Relaxed point defects in PbBi3Sc4 (Pm-3m)

Each is one defect in a periodic cell, named by the atoms that it adds and removes. Nearby atoms may have rearranged, and its site needn't be the most stable one. Unless it was free, the lattice is the bulk crystal's, which may come from another functional.

One interstitial H atom (Bi12HPb4Sc16), relaxed in r2SCAN+rVV10 with the lattice free:
33
Lattice="-5.9849 -5.97 -5.97 -5.9843 -5.9938 5.9931 -5.9836 5.9694 5.9694" pbc="T T T"
Sc -5.982 -5.953 -3.017
Sc -11.966 -9.009 0.038
Sc -8.976 -6.003 -0.012
Bi -8.975 -3.01 0.001
Sc -5.983 -3.01 0.034
Sc -11.968 -3.119 0.057
H -11.97 -10.729 1.256
Sc -5.984 -5.934 2.873
Sc -11.968 -5.958 2.981
Bi -8.976 -5.991 2.981
Bi -11.966 -2.978 3.017
Sc -8.974 -3.001 2.991
Bi -5.982 -2.974 3.014
Bi -8.977 -0.006 2.963
Sc -5.981 0.013 2.982
Bi -2.984 -0.006 2.963
Bi -11.967 -8.927 3.058
Pb -11.967 -0.019 5.917
Sc -14.902 -6.02 5.965
Pb -11.964 -6.007 5.978
Sc -9.024 -6.02 5.965
Bi -14.962 -3.029 5.985
Sc -11.965 -3.01 6.004
Bi -8.969 -3.029 5.985
Pb -5.983 -0.075 5.973
Sc -8.975 -0.034 5.958
Bi -8.975 2.959 5.971
Sc -14.948 -3.008 8.977
Bi -11.966 -2.974 9.011
Sc -8.985 -3.008 8.977
Bi -8.975 -0.021 8.951
Sc -8.973 2.969 8.96
Pb -11.962 -0.179 11.806
